Relaxed structures: Fd-3m Ge(110) on F-43m InP(100)

3 cells of Ge(110) on 4 of InP(100), with [001] along [001]; the film is strained by +4.0% and −1.9% in the plane and −0.9% along its normal. The learned potential PET-MAD placed the film on the substrate, for up to three pairs of terminations. DFT then relaxed up to 6 Å on each side of the interface, with the rest of the substrate held and the rest of the film rigid, and the same atoms of each slab alone.

The interface (Ge66H6In32P32), relaxed in r2SCAN+rVV10:
136
Lattice="4.162 4.162 0 -8.3241 8.3241 0 0 0 60.48" pbc="T T F"
P 0.004 6.188 7.239
P -4.158 10.35 7.239
In -1.606 6.25 9.061
In 1.603 6.253 9.071
In -5.768 10.412 9.061
In -2.56 10.415 9.071
P -2.086 4.17 10.472
P 2.081 4.167 10.469
P -6.248 8.332 10.472
P -2.081 8.329 10.469
In -0.003 0.025 11.968
In -0.002 4.137 11.964
In -4.165 4.187 11.968
In -4.164 8.3 11.964
P 0 2.081 13.432
P -4.162 6.243 13.432
P 0 6.243 13.432
P -4.162 10.405 13.432
In -2.081 2.081 14.904
In 2.081 2.081 14.904
In -6.243 6.243 14.904
In -2.081 6.243 14.904
P -2.081 4.162 16.375
P 2.081 4.162 16.375
P -6.243 8.324 16.375
P -2.081 8.324 16.375
In 0 0 17.847
In -4.162 4.162 17.847
In 0 4.162 17.847
In -4.162 8.324 17.847
P 0 2.081 19.318
P -4.162 6.243 19.318
P 0 6.243 19.318
P -4.162 10.405 19.318
In -2.081 2.081 20.79
In 2.081 2.081 20.79
In -6.243 6.243 20.79
In -2.081 6.243 20.79
P -2.081 4.162 22.261
P 2.081 4.162 22.261
P -6.243 8.324 22.261
P -2.081 8.324 22.261
In 0 0 23.733
In -4.162 4.162 23.733
In 0 4.162 23.733
In -4.162 8.324 23.733
P 0 2.081 25.204
P -4.162 6.243 25.204
P 0 6.243 25.204
P -4.162 10.405 25.204
In 2.051 2.172 26.637
In -2.051 10.32 26.637
In 2.089 6.171 26.733
In -2.089 6.318 26.732
P -6.248 8.327 27.903
P -2.084 4.165 28.143
P 2.112 4.086 28.292
P -2.113 8.405 28.291
In -4.419 8.792 29.573
In -3.907 12.021 29.582
In -0.09 3.96 29.7
In -4.076 4.374 29.702
P 0.097 1.66 30.897
P -4.266 6.675 30.9
Ge -5.965 10.356 31.763
Ge -2.367 10.468 31.763
Ge 0.225 5.072 32.079
Ge -0.234 7.429 32.081
Ge 2.65 4.632 32.282
Ge -2.658 7.869 32.282
Ge -0.863 3.95 34.027
Ge -3.309 4.393 34.027
Ge -6.075 7.128 34.101
Ge -6.422 9.541 34.102
Ge -0.525 1.501 34.259
Ge -3.648 6.842 34.259
Ge 0.121 5.025 36.057
Ge -0.134 7.483 36.057
Ge -2.954 10.256 36.086
Ge -5.383 10.576 36.086
Ge 2.546 4.664 36.177
Ge -2.559 7.843 36.177
Ge -0.529 1.569 38.086
Ge -0.871 4.002 38.086
Ge -3.304 4.343 38.086
Ge -3.646 6.777 38.086
Ge -6.078 7.118 38.086
Ge -6.421 9.552 38.086
Ge 2.597 4.696 40.069
Ge 0.164 5.037 40.069
Ge -0.178 7.471 40.069
Ge -2.61 7.812 40.069
Ge -2.952 10.245 40.069
Ge -5.385 10.586 40.069
Ge -0.529 1.569 42.052
Ge -0.871 4.002 42.052
Ge -3.304 4.343 42.052
Ge -3.646 6.777 42.052
Ge -6.078 7.118 42.052
Ge -6.421 9.552 42.052
Ge 2.597 4.696 44.035
Ge 0.164 5.037 44.035
Ge -0.178 7.471 44.035
Ge -2.61 7.812 44.035
Ge -2.952 10.245 44.035
Ge -5.385 10.586 44.035
Ge -0.529 1.569 46.018
Ge -0.871 4.002 46.019
Ge -3.304 4.343 46.018
Ge -3.646 6.777 46.019
Ge -6.078 7.118 46.018
Ge -6.421 9.552 46.019
Ge 2.603 4.694 48
Ge 0.167 5.034 47.999
Ge -0.172 7.469 48
Ge -2.607 7.808 47.999
Ge -2.947 10.244 48
Ge -5.382 10.583 47.999
Ge -0.522 1.566 49.982
Ge -0.869 3.995 49.979
Ge -3.297 4.341 49.982
Ge -3.644 6.77 49.979
Ge -6.072 7.116 49.982
Ge -6.419 9.544 49.979
Ge 2.582 4.67 51.914
Ge 0.19 5.051 51.911
Ge -0.192 7.444 51.914
Ge -2.585 7.826 51.911
Ge -2.967 10.219 51.914
Ge -5.36 10.6 51.911
H -0.977 1.111 53.196
H -3.752 3.885 53.196
H -0.416 4.449 53.193
H -6.526 6.66 53.196
H -3.191 7.223 53.193
H -5.966 9.998 53.193

The strained slab of Fd-3m Ge(110) alone (Ge66H6), relaxed in r2SCAN+rVV10:
72
Lattice="4.162 4.162 0 -8.3241 8.3241 0 0 0 34.56" pbc="T T F"
Ge 0.03 4.923 6.668
Ge -2.744 7.698 6.668
Ge -5.519 10.473 6.668
Ge 2.295 4.413 7.429
Ge -0.479 7.188 7.429
Ge -3.254 9.963 7.429
Ge -0.504 1.614 8.883
Ge -0.859 4.034 8.854
Ge -3.279 4.389 8.883
Ge -3.634 6.809 8.854
Ge -6.054 7.163 8.883
Ge -6.408 9.583 8.854
Ge 2.579 4.698 10.87
Ge 0.147 5.04 10.862
Ge -0.195 7.472 10.87
Ge -2.628 7.815 10.862
Ge -2.97 10.247 10.87
Ge -5.403 10.589 10.862
Ge -0.537 1.58 12.854
Ge -0.88 4.013 12.854
Ge -3.312 4.354 12.854
Ge -3.654 6.788 12.854
Ge -6.087 7.129 12.854
Ge -6.429 9.563 12.854
Ge 2.589 4.707 14.837
Ge 0.156 5.048 14.837
Ge -0.186 7.482 14.837
Ge -2.618 7.823 14.837
Ge -2.961 10.257 14.837
Ge -5.393 10.598 14.837
Ge -0.537 1.58 16.821
Ge -0.88 4.013 16.821
Ge -3.312 4.354 16.821
Ge -3.654 6.788 16.821
Ge -6.087 7.129 16.821
Ge -6.429 9.563 16.821
Ge 2.589 4.707 18.804
Ge 0.156 5.048 18.804
Ge -0.186 7.482 18.804
Ge -2.618 7.823 18.804
Ge -2.961 10.257 18.804
Ge -5.393 10.598 18.804
Ge -0.537 1.58 20.787
Ge -0.88 4.013 20.787
Ge -3.312 4.354 20.787
Ge -3.654 6.788 20.787
Ge -6.087 7.129 20.787
Ge -6.429 9.563 20.787
Ge 2.594 4.705 22.769
Ge 0.159 5.045 22.768
Ge -0.18 7.48 22.769
Ge -2.616 7.82 22.768
Ge -2.955 10.255 22.769
Ge -5.39 10.594 22.768
Ge -0.878 4.006 24.748
Ge -3.652 6.781 24.748
Ge -6.427 9.555 24.748
Ge -0.531 1.577 24.75
Ge -3.305 4.352 24.75
Ge -6.08 7.127 24.75
Ge 2.574 4.681 26.682
Ge 0.181 5.062 26.68
Ge -0.201 7.456 26.682
Ge -2.593 7.837 26.68
Ge -2.975 10.23 26.682
Ge -5.368 10.611 26.68
H -0.985 1.122 27.965
H -3.76 3.897 27.965
H -0.425 4.46 27.962
H -6.534 6.671 27.965
H -3.199 7.235 27.962
H -5.974 10.009 27.962

The interface (Ge66H6In32P32), relaxed in r2SCAN+rVV10:
136
Lattice="4.162 4.162 0 -8.3241 8.3241 0 0 0 57.6" pbc="T T F"
In -0.001 0.005 6.539
In -4.163 4.167 6.539
P 0.001 2.387 6.747
P 0.001 5.946 6.744
P -4.161 6.549 6.747
P -4.161 10.108 6.744
In -2.08 6.242 8.299
In 2.078 6.243 8.3
In -6.242 10.404 8.299
In -2.084 10.405 8.3
P -2.088 4.161 9.787
P 2.088 4.16 9.788
P -6.25 8.323 9.787
P -2.074 8.322 9.788
In 0 0 11.251
In -4.162 4.162 11.251
In 0 4.162 11.251
In -4.162 8.324 11.251
P 0 2.081 12.723
P -4.162 6.243 12.723
P 0 6.243 12.723
P -4.162 10.405 12.723
In -2.081 2.081 14.194
In 2.081 2.081 14.194
In -6.243 6.243 14.194
In -2.081 6.243 14.194
P -2.081 4.162 15.666
P 2.081 4.162 15.666
P -6.243 8.324 15.666
P -2.081 8.324 15.666
In 0 0 17.137
In -4.162 4.162 17.137
In 0 4.162 17.137
In -4.162 8.324 17.137
P 0 2.081 18.609
P -4.162 6.243 18.609
P 0 6.243 18.609
P -4.162 10.405 18.609
In -2.081 2.081 20.08
In 2.081 2.081 20.08
In -6.243 6.243 20.08
In -2.081 6.243 20.08
P -2.081 4.162 21.552
P 2.081 4.162 21.552
P -6.243 8.324 21.552
P -2.081 8.324 21.552
In 0 0 23.023
In -4.162 4.162 23.023
In 0 4.162 23.023
In -4.162 8.324 23.023
P 0.104 2.083 24.508
P -4.274 6.226 24.473
P 0.182 6.199 24.472
P -4.214 10.412 24.545
In -2.067 6.335 25.629
In -1.869 2.125 26.063
In -2.173 10.307 26.072
In -6.239 10.402 26.143
P -1.66 8.132 27.248
P 1.923 4.233 27.598
P -6.191 8.286 27.588
P -2.254 4.044 27.693
In -0.273 5.472 28.272
In -3.818 7.876 28.483
Ge 2.918 4.677 29.682
Ge -7.227 8.129 29.752
Ge -1.782 2.952 29.877
Ge -4.552 5.651 29.893
Ge -2.863 9.867 30.017
Ge -0.019 7.353 30.107
Ge 1.84 3.513 31.705
Ge -6.2 9.355 31.744
Ge -0.582 3.912 31.829
Ge -1.092 6.296 32.024
Ge -3.533 6.535 31.981
Ge -3.793 8.986 32.05
Ge -1.655 2.768 33.813
Ge 2.81 4.482 33.805
Ge -7.243 8.366 33.813
Ge 0.062 7.283 33.926
Ge -2.753 10.087 33.943
Ge -4.502 5.523 33.952
Ge 1.773 3.472 35.861
Ge -0.659 3.812 35.861
Ge -1.002 6.246 35.861
Ge -3.434 6.587 35.861
Ge -3.776 9.021 35.861
Ge -6.209 9.362 35.861
Ge -1.695 2.778 37.844
Ge 2.809 4.506 37.844
Ge -4.47 5.553 37.844
Ge 0.034 7.281 37.844
Ge -7.245 8.327 37.844
Ge -2.741 10.056 37.844
Ge 1.773 3.472 39.828
Ge -0.659 3.812 39.828
Ge -1.002 6.246 39.828
Ge -3.434 6.587 39.828
Ge -3.776 9.021 39.828
Ge -6.209 9.362 39.828
Ge -1.695 2.778 41.811
Ge 2.809 4.506 41.811
Ge -4.47 5.553 41.811
Ge 0.034 7.281 41.811
Ge -7.245 8.327 41.811
Ge -2.741 10.056 41.811
Ge 1.773 3.472 43.794
Ge -0.659 3.812 43.794
Ge -1.002 6.246 43.794
Ge -3.434 6.587 43.794
Ge -3.776 9.021 43.794
Ge -6.209 9.362 43.794
Ge -1.69 2.776 45.776
Ge 2.812 4.503 45.775
Ge -4.465 5.551 45.776
Ge 0.037 7.278 45.775
Ge -7.239 8.325 45.776
Ge -2.738 10.052 45.775
Ge 1.775 3.464 47.755
Ge -0.653 3.81 47.757
Ge -1 6.239 47.755
Ge -3.427 6.585 47.757
Ge -3.774 9.013 47.755
Ge -6.202 9.36 47.757
Ge -1.71 2.752 49.689
Ge 2.834 4.52 49.687
Ge -4.485 5.526 49.689
Ge 0.059 7.295 49.687
Ge -7.26 8.301 49.689
Ge -2.716 10.069 49.687
H -1.107 3.354 50.972
H 2.228 3.918 50.968
H -3.882 6.129 50.972
H -0.547 6.693 50.968
H -6.657 8.904 50.972
H -3.321 9.467 50.968
